Relaxed structures: amorphous SiO2/HfO2 with an oxide layer of 50% Ac and 50% Sm

Each slab has the added oxide between SiO2 below and HfO2 above. Learned potentials melted, quenched and relaxed it. DFT then relaxed only its middle, for up to 12 steps.

A slab (Ac4Hf24O108Si24Sm4), relaxed in r2SCAN:
164
Lattice="10.5 0 0 0 10.5 0 0 0 30" pbc="T T F"
O 10.41 6.859 5.441
O 7.79 6.24 5.45
O 4.939 6.402 5.502
O 6.233 4.165 5.676
O 9.533 4.225 5.781
O 2.525 7.428 5.825
O 0.733 9.463 5.812
O 2.498 0.951 5.99
Si 6.339 5.727 6.006
Si 9.263 5.832 6.033
O 10.414 1.648 6.097
O 7.831 2.153 6.072
O 5.089 1.95 6.234
Si 0.988 7.881 6.161
Si 1.001 0.464 6.438
Si 6.422 2.822 6.543
Si 9.294 2.764 6.506
Si 3.802 6.824 6.617
Si 3.625 1.691 6.902
O 2.949 3.075 7.389
O 6.349 5.993 7.612
O 4.55 7.909 7.583
O 3.467 5.588 7.651
O 9.305 6.053 7.657
O 0.857 7.606 7.763
O 0.977 0.293 8.044
O 1.061 4.887 8
O 3.947 0.714 8.136
O 9.174 3.035 8.13
O 6.599 3.22 8.13
O 7.126 8.416 8.087
Si 2.572 4.368 8.263
Si 5.906 7.375 8.317
Si 0.24 6.236 8.393
O 9.079 9.995 8.776
O 6.504 0.295 8.88
Si 7.905 3.385 9.107
Si 7.565 9.588 9.106
Si 0.028 0.048 9.361
Si 4.924 0.406 9.382
O 2.869 4.04 9.797
O 8.085 4.834 9.875
O 5.727 6.992 9.856
O 0.515 6.389 9.961
O 4.478 9.473 9.993
O 10.361 1.485 10.099
O 7.712 2.347 10.326
O 2.925 7.461 10.48
O 0.533 9.533 10.534
O 4.688 1.425 10.612
O 7.354 8.99 10.654
Si 1.615 6.709 11.108
Si 6.367 7.76 11.1
Si 3.752 8.655 11.188
Si 2.569 3.946 11.386
Si 8.224 5.292 11.445
Si 0.199 1.896 11.638
O 1.169 3.189 11.651
O 7.338 6.691 11.831
Si 7.715 2.571 11.929
O 2.279 5.45 11.905
O 9.651 5.628 11.985
O 3.935 3.374 12.093
O 5.096 8.117 12.058
Si 4.736 1.901 12.173
O 0.962 7.699 12.185
O 2.774 9.454 12.166
Si 1.101 9.585 12.164
O 1.071 0.761 12.311
O 7.429 4.142 12.289
O 9.229 2.147 12.396
O 6.374 1.907 12.525
Sm 9.368 7.514 13.157
O 4.169 1.141 13.436
O 0.204 9.394 13.557
O 8.137 6.018 14.33
Ac 5.627 5.627 14.451
O 7.392 1.93 15.421
O 9.317 8.296 15.459
Ac 4.882 1.742 15.624
O 4.277 4.135 15.581
O 6.421 7.649 15.662
O 3.47 7.389 15.891
Ac 1.282 8.914 15.939
Sm 8.32 10.379 15.947
Hf 8.301 6.702 16.163
Sm 8.606 3.39 16.536
O 6.979 5.064 16.581
O 9.805 5.398 16.589
O 6.134 10.222 16.55
O 10.346 0.352 16.702
Hf 4.938 8.486 16.709
O 3.348 10.172 16.65
Ac 3.135 5.4 17.536
O 1.139 6.899 18.14
O 5.188 6.906 18.079
O 8.477 1.681 18.221
O 8.326 6.858 18.301
O 1.081 4.142 18.371
O 1.318 9.42 18.445
O 8.519 9.53 18.412
O 5.097 4.212 18.464
O 8.391 4.281 18.626
O 4.779 9.287 18.629
Hf 3.08 0.058 18.66
Hf 6.651 5.494 18.713
Hf 10.158 5.598 18.665
Sm 6.572 0.284 18.803
Hf 10.188 0.328 18.775
O 4.482 1.53 18.754
O 1.635 1.432 18.906
Hf 1.232 3.043 20.037
Hf 4.979 3.036 20.049
O 3.127 6.946 19.979
Hf 1.378 8.024 19.968
Hf 8.39 8.166 20.002
Hf 8.38 2.874 20.08
Hf 4.868 7.923 20.104
O 6.641 6.914 20.22
O 10.104 6.976 20.216
O 10.053 1.752 20.254
O 6.661 1.85 20.318
O 3.101 3.814 20.445
O 6.628 4.323 20.507
O 10.115 4.305 20.504
O 6.674 9.398 20.534
O 3.056 9.543 20.484
O 10.124 9.506 20.46
O 1.37 3.065 22.163
O 4.868 3.063 22.163
O 8.369 3.064 22.164
O 1.367 8.314 22.165
O 4.869 8.314 22.166
O 8.369 8.314 22.166
O 1.37 0.339 22.359
O 4.872 0.339 22.359
O 8.369 0.338 22.364
O 1.372 5.59 22.356
O 4.869 5.589 22.36
O 8.37 5.587 22.363
Hf 3.12 4.475 22.648
Hf 6.618 4.476 22.648
Hf 10.121 4.475 22.647
Hf 3.119 9.726 22.648
Hf 6.619 9.725 22.653
Hf 10.12 9.725 22.651
Hf 1.371 1.812 23.746
Hf 4.87 1.81 23.747
Hf 8.369 1.81 23.748
Hf 1.371 7.059 23.746
Hf 4.869 7.06 23.749
Hf 8.37 7.06 23.749
O 3.119 3.103 24.119
O 6.615 3.102 24.119
O 10.12 3.101 24.117
O 10.12 8.35 24.121
O 3.116 8.353 24.118
O 6.619 8.352 24.124
O 3.121 0.663 24.173
O 6.619 0.663 24.178
O 10.12 0.662 24.173
O 3.12 5.912 24.175
O 6.618 5.913 24.173
O 10.123 5.91 24.172

A slab (Ac4Hf24O108Si24Sm4), relaxed in r2SCAN:
164
Lattice="10.5 0 0 0 10.5 0 0 0 30" pbc="T T F"
O 7.074 5.351 5.428
O 8.519 3.264 5.499
O 4.987 6.878 5.588
O 9.658 9.838 5.62
O 0.181 1.954 5.767
O 0.359 4.674 5.78
O 10.15 7.222 5.791
O 5.812 2.971 5.866
O 3.707 4.437 5.903
O 2.232 6.563 5.858
O 7.643 7.976 5.869
Si 7.146 3.866 6.096
Si 6.57 6.749 6.078
Si 9.993 3.36 6.19
Si 3.713 6.039 6.251
Si 9.18 8.419 6.295
Si 0.029 0.477 6.419
Si 0.732 6.16 6.359
O 3.584 1.677 6.511
Si 4.358 3.107 6.6
O 1.559 10.446 6.627
Si 2.772 0.63 7.47
O 7.267 3.893 7.721
O 6.54 6.491 7.667
O 9.819 3.483 7.802
O 9.779 0.637 7.863
O 3.912 6.239 7.855
O 9.44 8.628 7.914
O 0.684 6.24 7.989
O 3.672 9.899 8.071
O 4.418 3.445 8.17
O 2.139 1.494 8.698
Si 8.556 4.02 8.676
Si 5.299 6.483 8.679
Si 9.726 9.904 8.94
O 8.817 5.601 8.999
O 5.226 7.993 9.249
Si 10.373 5.992 9.352
Si 4.146 9.171 9.459
O 0.7 10.138 9.579
Si 4.507 3.879 9.756
O 5.213 5.36 9.829
O 8.306 3.189 10.005
O 0.659 4.767 10.029
Si 1.497 0.954 10.08
O 2.885 8.56 10.28
O 9.003 9.45 10.314
O 4.861 10.323 10.332
O 10.328 7.194 10.393
O 3.057 3.774 10.538
O 7.088 1.02 10.716
O 0.747 2.249 10.693
O 5.622 3.112 10.722
Si 7.2 2.596 11.003
Si 1.429 3.729 10.97
O 2.382 0.388 11.299
Si 9.892 8.439 11.309
Si 5.928 0.172 11.48
Si 2.337 9.276 11.659
O 0.781 8.917 11.991
O 6.558 9.275 12.063
O 7.649 2.961 12.512
O 0.983 4.016 12.493
O 8.854 8.082 12.509
O 5.385 0.902 12.815
O 8.818 0.177 12.869
O 3.291 8.927 12.869
Si 7.937 9.357 12.981
O 3.209 2.652 13.514
Sm 9.743 2.008 13.59
Ac 5.421 3.397 13.619
O 3.974 5.435 14.18
Sm 4.858 9.468 14.219
O 1.22 1.105 14.441
Sm 1.814 4.564 14.445
O 7.269 9.237 14.462
Si 2.74 1.64 14.664
O 3.684 0.505 15.307
O 10.477 3.437 15.487
Si 4.495 6.216 15.507
O 8.943 1.056 15.578
O 6.092 6.211 15.59
O 3.899 7.741 15.659
O 2.553 2.799 15.903
O 0.768 6.038 15.932
O 5.255 3.147 16.063
Hf 8.12 9.806 16.256
O 8.207 4.71 16.535
O 8.44 7.882 16.525
O 3.728 5.435 16.764
O 6.535 0.167 16.93
Ac 0.642 1.253 16.886
Hf 10.195 4.721 17.032
Hf 7.307 6.462 17.173
Sm 2.2 7.221 17.153
Ac 7.357 2.577 17.265
Hf 3.813 3.404 17.404
O 9.431 10.224 17.891
O 1.626 4.579 18.103
O 2.764 1.699 18.231
O 9.738 2.84 18.249
O 6.038 7.869 18.174
O 9.289 6.099 18.385
O 2.36 9.325 18.391
Ac 4.691 10.309 18.453
O 5.375 2.612 18.668
O 6.056 5.338 18.71
O 2.384 6.896 19.338
Hf 9.331 9.934 19.825
O 3.521 3.543 19.976
Hf 2.094 5.007 19.983
Hf 5.834 7.188 20.023
O 7.986 8.493 19.991
O 7.651 3.496 20.095
Hf 5.707 4.025 20.131
Hf 2.3 1.886 20.179
Hf 9.294 6.896 20.182
O 0.217 8.491 20.211
Hf 9.39 2.646 20.286
Hf 2.336 8.616 20.255
O 4.361 8.561 20.261
O 8.17 0.92 20.436
O 0.496 0.755 20.509
O 0.838 3.369 20.463
O 3.735 0.602 20.668
O 4.394 5.757 20.695
O 0.442 5.875 20.777
O 7.495 6.055 20.757
O 2.335 2.046 22.319
O 5.841 2.043 22.319
O 9.338 2.046 22.322
O 2.335 7.297 22.321
O 5.84 7.293 22.316
O 9.341 7.294 22.316
O 2.339 4.767 22.515
O 5.839 4.766 22.509
O 9.339 4.766 22.518
O 2.338 10.018 22.518
O 5.84 10.015 22.512
O 9.338 10.017 22.513
Hf 0.587 0.633 22.805
Hf 4.089 0.63 22.801
Hf 7.589 0.632 22.803
Hf 0.589 5.882 22.804
Hf 4.089 5.881 22.8
Hf 7.589 5.88 22.799
Hf 2.339 3.294 23.904
Hf 5.838 3.295 23.902
Hf 9.338 3.295 23.908
Hf 2.337 8.545 23.906
Hf 5.839 8.543 23.902
Hf 9.338 8.544 23.902
O 0.588 2 24.279
O 4.088 1.998 24.273
O 7.589 2 24.278
O 0.589 4.443 24.332
O 4.09 4.44 24.327
O 7.585 4.443 24.329
O 0.586 7.25 24.279
O 4.09 7.247 24.274
O 7.59 7.249 24.272
O 0.586 9.692 24.33
O 4.089 9.69 24.328
O 7.587 9.691 24.329

A slab (Ac4Hf24O108Si24Sm4), relaxed in r2SCAN:
164
Lattice="10.5 0 0 0 10.5 0 0 0 29" pbc="T T F"
O 1.726 0.815 5.035
O 8.563 4.352 5.089
O 4.494 1.259 5.234
O 8.873 7.211 5.168
O 9.904 9.843 5.156
O 7.326 1.817 5.359
O 9.898 2.016 5.393
O 2.766 3.223 5.417
O 5.592 3.574 5.64
Si 0.227 0.651 5.697
Si 2.967 1.622 5.728
Si 8.208 5.837 5.745
O 6.58 5.995 5.698
Si 8.563 2.838 5.774
Si 5.797 2.002 5.902
O 1.761 5.754 5.921
Si 9.53 8.482 5.984
Si 2.728 4.519 6.37
Si 5.654 4.928 6.506
O 0.451 7.987 6.538
O 4.114 5.325 6.631
Si 1.43 6.865 7.072
O 8.553 8.902 7.197
O 0.432 0.506 7.313
O 2.876 1.287 7.322
O 8.64 5.703 7.316
O 8.455 3.114 7.388
O 5.712 1.647 7.473
O 2.737 7.598 7.702
O 2.188 3.916 7.785
O 6.353 4.644 7.952
Si 7.969 4.474 8.162
Si 1.719 0.686 8.297
O 0.811 6.047 8.324
O 6.681 10.021 8.615
Si 8.082 9.222 8.695
O 2.232 9.764 8.841
Si 5.86 0.845 8.907
O 5.241 7.24 8.908
Si 1.712 4.895 8.999
Si 3.609 7.153 9.033
O 7.779 7.791 9.428
O 9 10.337 9.455
O 1.5 1.567 9.604
O 3.02 5.71 9.585
O 4.489 0.358 9.676
O 8.499 4.573 9.666
O 6.93 1.595 9.938
O 0.732 4.168 10.067
Si 6.334 7.508 10.122
Si 3.223 9.87 10.109
O 3.474 8.217 10.293
Si 8.393 1.007 10.444
O 9.413 2.312 10.535
Si 9.683 3.915 10.522
O 6.183 6.265 11.137
O 6.218 8.841 11.096
O 2.523 10.149 11.525
O 8.472 0.333 11.888
Ac 1.299 1.707 11.97
O 9.661 4.511 12.031
O 0.844 6.648 12.517
Si 5.794 6.054 12.734
Si 6.074 9.057 12.682
Ac 2.758 7.933 12.931
O 4.863 10.108 12.88
O 1.53 4.079 13.016
Si 0.386 5.212 12.991
O 4.33 5.42 12.951
O 3.58 1.894 13.313
O 5.438 7.642 13.267
O 7.05 5.449 13.476
O 9.923 1.981 13.63
O 7.223 9.346 13.752
Hf 8.767 0.38 13.863
Si 4.002 0.48 13.962
O 7.199 1.795 14.083
Sm 8.407 3.794 14.091
Sm 3.35 3.867 14.294
O 10.123 5.322 14.413
O 10.056 9.549 14.518
O 2.718 10.127 14.451
O 5.623 3.801 15.194
O 2.234 7.063 15.208
O 4.928 0.561 15.338
Ac 10.306 7.535 15.608
Sm 6.22 8.663 15.842
Hf 6.409 1.912 15.853
O 5.27 6.549 15.999
O 7.599 0.232 16.301
O 3.168 2.454 16.265
O 8.071 3.233 16.329
Si 5.302 4.959 16.285
O 3.651 4.876 16.468
O 8.052 7.459 16.571
Sm 2.727 0.231 16.803
Hf 3.219 6.935 16.899
O 4.08 8.764 16.913
O 5.985 4.485 17.637
O 1.476 8.765 17.682
Hf 2.667 3.542 17.87
O 1.695 5.396 17.873
O 6.412 1.902 17.99
O 1.343 1.971 17.953
O 6.54 8.957 18.099
Hf 7.933 3.558 18.311
Hf 7.658 0.173 18.368
Hf 7.982 7.474 18.537
O 4.242 6.524 18.731
O 3.939 0.674 18.789
O 7.681 5.531 18.825
O 9.945 6.992 18.766
O 8.899 1.676 18.913
O 9.072 9.333 18.906
O 9.788 3.983 19.005
O 4.133 3.623 19.244
Hf 0.49 8.815 19.405
Hf 5.665 5.377 19.541
Hf 0.56 5.475 19.516
Ac 4.532 8.857 19.505
Hf 5.193 1.934 19.641
Hf 0.255 2.061 19.569
O 1.113 0.166 20.049
O 6.495 0.284 20.084
O 6.65 3.532 20.091
O 1.528 3.656 20.076
O 6.507 7.214 20.128
O 1.572 7.237 20.154
O 0.166 1.924 21.74
O 5.416 1.924 21.746
O 0.164 5.425 21.741
O 5.414 5.426 21.747
O 0.164 8.924 21.741
O 5.413 8.925 21.747
O 2.695 1.925 21.94
O 7.943 1.925 21.944
O 2.693 5.424 21.94
O 7.941 5.428 21.944
O 2.692 8.925 21.941
O 7.941 8.926 21.944
Hf 1.581 0.175 22.224
Hf 6.83 0.176 22.232
Hf 1.582 3.673 22.225
Hf 6.832 3.676 22.23
Hf 1.58 7.174 22.225
Hf 6.828 7.176 22.233
Hf 4.167 1.923 23.33
Hf 9.419 1.925 23.328
Hf 4.165 5.423 23.331
Hf 9.417 5.425 23.328
Hf 4.164 8.924 23.331
Hf 9.417 8.925 23.328
O 0.212 0.176 23.696
O 5.461 0.174 23.703
O 0.213 3.673 23.696
O 5.461 3.674 23.701
O 0.212 7.175 23.699
O 5.46 7.175 23.706
O 3.019 0.175 23.753
O 8.272 0.176 23.757
O 3.021 3.675 23.755
O 8.273 3.677 23.756
O 3.019 7.175 23.753
O 8.272 7.177 23.757

A slab (Ac4Hf24O108Si24Sm4), relaxed in r2SCAN:
164
Lattice="10.5 0 0 0 10.5 0 0 0 30" pbc="T T F"
O 9.453 1.031 5.468
O 2.692 1.472 5.48
O 0.976 9.902 5.46
O 3.265 4.152 5.703
O 4.354 6.725 5.726
O 9.105 8.671 5.667
O 3.424 9.337 5.653
O 8.498 3.562 5.849
Si 9.963 10.041 5.979
O 0.69 3.065 6.098
O 5.934 4.643 6.138
Si 2.359 10.477 6.075
Si 2.338 2.895 6.23
O 8.193 6.123 6.193
Si 9.647 2.476 6.263
Si 4.397 5.188 6.341
Si 4.208 8.184 6.473
Si 7.524 4.675 6.578
Si 8.807 7.499 6.8
O 5.645 8.907 6.752
O 9.979 10.101 7.601
O 2.252 0.192 7.707
O 10.143 7.243 7.663
O 9.347 2.107 7.826
O 2.799 2.696 7.787
O 3.351 7.867 7.826
O 3.961 5.355 7.909
O 7.769 8.031 7.907
Si 6.704 9.219 7.937
O 7.481 0.161 7.953
O 7.533 4.379 8.164
Si 9.003 0.622 8.383
Si 2.952 1.328 8.652
Si 3.072 6.487 8.662
O 10.036 4.55 8.773
O 1.5 6.109 8.795
Si 10.422 6.146 8.806
O 4.458 0.77 8.915
O 5.977 8.919 9.347
O 5.717 3.033 9.39
Si 6.793 4.21 9.564
O 9.1 0.339 9.962
O 2.211 1.53 10.095
Si 5.3 1.64 10.068
O 5.973 5.495 10.057
O 9.61 6.35 10.225
O 3.637 6.595 10.201
Si 9.511 4.658 10.361
O 6.689 1.059 10.611
O 8.03 4.001 10.59
Si 5.915 8.869 10.927
Si 4.926 6.147 11.074
Si 8.008 0.32 11.153
O 4.529 9.61 11.276
O 4.386 1.94 11.376
O 10.494 4.157 11.467
Si 2.769 1.731 11.63
O 7.323 9.389 11.618
O 5.745 7.435 11.681
O 8.809 0.944 12.368
O 4.524 5.245 12.358
O 2.579 0.318 12.496
O 2.256 2.852 12.609
Si 3.841 9.827 12.744
Sm 0.954 4.486 13.347
O 3.489 8.425 13.474
O 5.032 10.461 13.622
Si 8.842 1.718 13.78
O 7.497 2.558 13.995
O 10.058 2.781 14.019
Si 4.556 5.368 13.992
O 9.668 5.809 14.396
Sm 6.177 8.475 14.37
O 3.064 5.944 14.498
O 5.821 6.184 14.545
Sm 5.522 1.933 14.776
O 4.369 3.962 14.806
O 0.645 7.943 14.914
O 9.152 0.644 14.956
Si 9.772 7.161 15.303
Hf 2.626 7.992 15.3
O 8.39 8.086 15.341
Ac 1.065 1.164 15.533
O 1.525 3.668 15.615
O 6.407 10.301 15.771
Ac 8.74 4.053 15.91
O 2.734 9.881 15.86
O 4.649 7.952 16.161
O 6.561 3.232 16.345
Hf 2.948 4.695 16.315
O 2.159 6.495 16.803
Sm 8.359 10.024 16.796
O 4.345 1.917 16.913
O 9.871 6.521 16.854
O 0.11 9.957 17.014
O 10.058 2.498 17.242
Ac 4.649 10.076 17.377
Ac 5.962 6.499 17.692
O 4.364 4.635 17.928
Hf 5.686 2.934 18.055
O 7.165 8.492 18.29
O 6.766 1.214 18.418
O 1.87 4.526 18.377
O 7.205 4.507 18.412
Hf 0.733 6.495 18.37
O 1.983 8.317 18.561
O 1.589 1.2 18.694
Hf 0.415 3.049 18.905
Hf 0.547 9.794 18.874
O 9.984 4.977 19.148
O 10.028 7.936 19.33
O 9.151 10.332 19.344
O 4.311 6.596 19.725
O 4.192 2.813 19.77
O 4.042 9.994 19.808
Hf 3.237 4.716 19.887
Hf 8.15 8.372 19.999
Hf 7.846 1.216 20.095
O 9.341 2.666 20.056
Hf 8.233 4.558 20.09
Hf 2.986 1.234 20.176
Hf 3.127 8.158 20.18
O 1.832 6.381 20.449
O 7.41 6.48 20.419
O 1.768 3.027 20.599
O 6.885 3.008 20.604
O 6.996 9.94 20.681
O 1.652 9.959 20.67
O 2.933 1.216 22.234
O 8.184 1.215 22.236
O 2.933 4.709 22.232
O 8.182 4.711 22.237
O 2.931 8.214 22.23
O 8.181 8.213 22.235
O 0.405 1.218 22.431
O 5.655 1.21 22.424
O 0.403 4.713 22.428
O 5.654 4.707 22.429
O 0.403 8.214 22.43
O 5.653 8.209 22.427
Hf 1.522 2.966 22.718
Hf 6.773 2.959 22.717
Hf 1.518 6.463 22.714
Hf 6.769 6.459 22.718
Hf 1.519 9.965 22.716
Hf 6.77 9.961 22.717
Hf 4.187 1.209 23.818
Hf 9.436 1.214 23.821
Hf 4.184 4.707 23.818
Hf 9.435 4.712 23.821
Hf 4.182 8.208 23.815
Hf 9.432 8.212 23.82
O 0.084 2.966 24.247
O 2.892 2.963 24.194
O 5.334 2.956 24.243
O 8.141 2.963 24.194
O 0.08 6.462 24.243
O 2.888 6.464 24.185
O 5.329 6.457 24.242
O 8.137 6.466 24.192
O 0.08 9.965 24.242
O 2.889 9.96 24.189
O 5.331 9.959 24.239
O 8.139 9.963 24.192

A slab (Ac4Hf24O108Si24Sm4), relaxed in r2SCAN:
164
Lattice="10.5 0 0 0 10.5 0 0 0 30" pbc="T T F"
O 9.097 1.572 5.397
O 8.231 4.339 5.486
O 7.171 6.848 5.487
O 8.261 9.441 5.543
O 0.413 10.182 5.786
Si 9.341 0.075 6.048
O 3.192 10.084 6.138
Si 8.939 3.014 6.189
O 5.529 4.785 6.158
Si 7.1 5.345 6.168
Si 7.196 8.347 6.175
O 5.653 8.899 6.193
O 5.599 0.946 6.371
O 2.897 3.779 6.61
O 10.487 3.394 6.7
Si 4.717 10.113 6.758
Si 1.708 10.411 6.77
O 1.726 1.472 7.209
O 7.702 2.66 7.213
Si 4.393 4.19 7.216
Si 1.526 3.075 7.274
Si 6.295 1.896 7.51
O 9.164 0.213 7.666
O 7.541 5.536 7.727
O 7.702 8.119 7.704
O 5.116 2.912 7.912
O 1.435 9.415 8.026
O 4.138 5.215 8.449
O 4.487 10.1 8.367
O 6.744 0.899 8.701
Si 7.386 6.855 8.671
O 1.603 3.578 8.807
Si 8.28 0.438 8.986
O 5.848 6.997 9.17
O 1.953 7.312 9.381
Si 1.685 8.921 9.495
Si 4.967 5.764 9.754
O 8.535 6.772 9.789
O 9.142 1.459 9.867
O 7.977 9.671 10
Si 4.311 10.374 9.95
O 4.219 1.434 10.308
O 2.885 9.635 10.289
Si 1.231 3.615 10.392
O 0.352 9.092 10.412
O 5.986 4.767 10.548
Si 2.29 6.547 10.746
O 10.159 3.571 10.76
O 5.428 9.6 10.797
O 1.678 5.099 10.901
O 3.914 6.354 10.88
O 1.938 2.388 11.127
Si 9.206 2.343 11.207
Si 6.96 9.409 11.266
Si 8.342 6.863 11.388
O 7.699 2.888 11.521
Si 3.468 2.038 11.669
O 7.053 7.787 11.671
Si 6.98 4.303 11.764
O 8.176 5.381 11.937
Si 0.358 8.45 11.889
O 1.758 7.541 11.986
O 4.069 3.412 12.182
O 9.599 7.514 12.167
O 9.837 1.552 12.468
O 7.361 10.127 12.61
O 3.451 0.814 12.703
O 0.397 9.625 13.001
O 6.3 4.409 13.24
Ac 3.729 5.312 13.554
Si 10.245 0.554 13.677
O 1.578 4.913 13.945
Sm 2.709 9.697 13.896
O 1.052 0.992 14.535
O 4.004 7.913 14.538
Sm 7.518 8.987 14.553
O 9.038 0.288 14.679
Si 6.791 4.985 14.7
O 7.031 6.582 14.761
O 8.063 4.238 15.366
O 1.493 8.165 15.543
O 5.472 4.671 15.638
Sm 1.055 4.592 15.909
O 6.523 10.472 15.873
O 3.233 0.03 15.968
O 8.881 8.177 16.241
O 2.716 2.981 16.324
Ac 8.133 2.007 16.436
O 3.158 5.669 16.43
Hf 3.275 7.646 16.367
Hf 1.57 1.264 16.535
Hf 4.975 0.271 16.956
O 0.098 2.631 16.997
O 5.348 2.237 17.097
Hf 0.188 8.226 17.067
Hf 4.267 3.93 17.188
Ac 7.929 6.196 17.187
O 0.226 10.281 17.184
O 10.409 6.055 17.32
O 4.784 8.603 17.418
O 2.072 8.018 18.074
O 2.25 0.989 18.488
O 8.319 4.037 18.535
O 8.249 1.286 18.734
O 5.516 4.654 18.83
O 5.549 0.134 18.905
O 3.015 4.16 18.964
O 7.128 7.809 18.971
O 10.233 8.211 19.239
Sm 10.254 0.441 19.268
Ac 0.271 4.409 19.376
Hf 5.203 8.534 19.4
O 3.807 6.967 19.757
Hf 1.895 7.966 20.033
Hf 7.234 4.453 20.128
Hf 7.085 0.697 20.186
O 3.525 9.434 20.202
Hf 2.66 0.72 20.348
Hf 4.101 5.136 20.269
O 8.76 5.885 20.318
Hf 8.513 7.928 20.375
O 8.704 9.948 20.515
O 1.021 2.217 20.622
O 6.455 2.611 20.737
O 1.282 6.169 20.712
O 1.178 9.832 20.733
O 5.994 5.942 20.839
O 6.265 9.421 20.876
O 2.358 0.845 22.384
O 7.61 0.853 22.39
O 2.36 4.349 22.385
O 7.61 4.343 22.39
O 2.359 7.847 22.389
O 7.609 7.847 22.39
O 5.082 0.849 22.58
O 10.331 0.847 22.579
O 5.082 4.346 22.583
O 10.332 4.349 22.581
O 5.083 7.847 22.584
O 10.331 7.848 22.583
Hf 0.946 2.598 22.866
Hf 6.199 2.598 22.876
Hf 0.947 6.099 22.871
Hf 6.196 6.096 22.873
Hf 0.947 9.598 22.869
Hf 6.197 9.599 22.871
Hf 3.61 0.846 23.969
Hf 8.862 0.847 23.974
Hf 3.61 4.345 23.972
Hf 8.862 4.346 23.974
Hf 3.611 7.846 23.973
Hf 8.861 7.847 23.973
O 2.316 2.598 24.339
O 2.316 6.098 24.346
O 7.567 6.099 24.346
O 2.316 9.601 24.344
O 7.567 9.601 24.344
O 4.757 2.595 24.398
O 7.567 2.6 24.353
O 10.01 2.596 24.395
O 4.758 6.096 24.398
O 10.008 6.097 24.397
O 4.757 9.597 24.395
O 10.008 9.598 24.397

A slab (Ac4Hf24O108Si24Sm4), relaxed in r2SCAN:
164
Lattice="10.5 0 0 0 10.5 0 0 0 30" pbc="T T F"
O 8.393 4.509 5.379
O 8.244 7.063 5.369
O 7.973 9.884 5.453
O 0.347 5.81 5.59
O 7.394 2.097 5.721
O 5.726 4.216 5.854
O 3.001 4.612 5.883
Si 9.213 5.822 5.905
O 9.852 1.128 6.057
Si 8.248 0.815 6.229
Si 7.237 3.66 6.157
Si 8.273 8.459 6.21
O 0.649 3.451 6.3
Si 1.443 4.853 6.393
O 4.195 2.248 6.49
Si 4.308 3.884 6.577
O 9.821 8.393 6.647
Si 0.405 1.994 6.937
O 1.873 1.411 7.188
O 9.158 5.789 7.532
O 1.326 9.439 7.457
Si 3.43 1.327 7.577
O 7.431 8.527 7.625
O 3.8 10.243 7.682
O 7.784 0.582 7.783
O 7.485 3.846 7.77
O 1.698 5.361 7.924
Si 0.031 8.687 8.05
O 4.382 4.26 8.181
O 3.086 7.684 8.244
O 10.147 2.132 8.333
Si 2.68 9.255 8.305
Si 8.338 4.94 8.628
Si 7.905 9.722 8.664
Si 1.965 6.646 8.863
O 0.535 7.417 8.92
O 3.798 1.893 9.05
O 9.495 9.501 8.994
Si 4.512 3.284 9.502
O 7.379 5.84 9.545
O 9.348 4.232 9.653
Si 10.237 2.894 9.764
O 2.249 9.595 9.855
O 7.029 9.667 10.026
O 5.992 3.192 10.155
O 2.336 6.018 10.251
O 1.131 3.514 10.418
O 9.641 1.76 10.728
O 3.639 3.833 10.763
Si 2.236 4.584 10.944
O 4.518 9.551 10.864
Si 7.029 6.27 11.047
O 5.903 7.402 10.952
Si 6.008 9.025 11.154
Si 2.959 9.484 11.339
Si 6.365 3.422 11.761
O 8.356 6.937 11.755
O 6.324 5.098 11.963
O 2.58 7.977 11.991
O 7.967 3.243 12.055
Si 9.07 2.045 12.217
O 2.626 0.128 12.388
O 2.202 5.127 12.494
O 5.454 2.457 12.637
O 6.332 9.204 12.715
O 0.309 6.696 12.786
O 8.373 0.795 12.932
Si 1.952 6.775 12.898
O 10.358 2.545 13.088
Si 9.267 7.15 13.077
Ac 2.67 2.251 13.644
O 9.382 8.508 13.949
Sm 6.219 0.627 13.994
O 8.626 6.159 14.225
O 2.577 6.97 14.378
Ac 5.54 6.969 14.363
Sm 9.931 4.229 14.561
Sm 9.77 0.299 14.704
O 4.668 4.561 14.831
O 6.869 2.716 15.033
O 1.459 0.816 15.202
O 1.504 3.828 15.238
O 4.447 1.961 15.339
O 5.065 9.304 15.345
Si 5.397 3.293 15.528
O 9.382 2.409 15.629
O 7.642 0.096 15.706
Hf 9.223 7.536 15.896
O 7.254 7.704 16.095
Sm 2.533 5.557 16.275
O 10.458 6.027 16.335
Ac 2.604 9.43 16.325
O 10.327 9.186 16.387
O 4.585 6.6 16.578
Hf 7.741 2.132 16.876
O 6.005 3.754 17.03
Hf 6.178 9.283 16.981
Ac 0.789 2.435 17.298
O 6.349 0.76 17.667
O 9.265 1 17.759
O 1.985 7.395 17.852
O 8.961 3.529 17.954
O 1.832 0.425 18.084
Hf 5.312 5.525 18.077
O 9.291 7.625 18.124
O 4.401 9.44 18.053
O 3.642 4.384 18.153
O 1.22 4.637 18.29
Hf 9.693 9.751 18.344
O 6.049 7.601 18.542
Hf 0.43 6.382 18.596
O 7.12 5.417 18.97
O 7.814 9.472 19.135
Hf 6.242 0.597 19.645
Hf 7.788 7.314 19.596
O 4.486 1.538 19.742
Hf 8.257 4.007 19.68
Hf 4.104 8.173 19.683
O 7.187 2.332 19.775
Hf 2.659 0.757 19.874
Hf 2.634 4.504 19.888
O 4.364 6.042 19.943
O 9.444 5.78 20.042
O 0.094 10.035 20.033
O 1.748 2.601 20.099
O 2.674 9.338 20.25
O 1.505 6.171 20.413
O 5.473 9.328 20.642
O 6.919 6.776 21.311
O 9.182 7.882 21.394
O 8.816 3.686 21.665
O 3.611 4.186 21.797
O 6.242 0.804 21.906
O 8.949 0.909 21.934
O 6.139 4.251 21.915
O 3.679 7.656 21.921
Hf 10.036 9.716 21.871
O 3.629 0.806 21.957
O 0.857 4.279 22.14
Hf 0.188 6.275 22.122
Hf 5.119 2.533 22.292
Hf 5.225 6.066 22.322
Hf 10.287 2.477 22.399
O 0.929 0.62 22.464
Hf 5.026 9.745 22.635
O 0.951 8.223 22.67
Hf 7.8 7.487 22.994
O 5.824 8.014 23.124
Hf 7.711 4.179 23.318
O 9.104 5.912 23.33
Hf 2.405 4.282 23.442
O 8.539 9.387 23.433
Hf 7.579 0.866 23.471
Hf 2.504 1.002 23.603
Hf 2.645 7.628 23.579
O 3.752 2.603 23.833
O 6.473 2.618 23.801
O 3.83 5.894 23.841
O 6.674 5.853 23.82
O 1.375 6.037 23.883
O 8.948 2.536 23.952
O 1.274 2.612 24.005
O 3.206 9.583 24.028
O 5.963 10.423 24.21
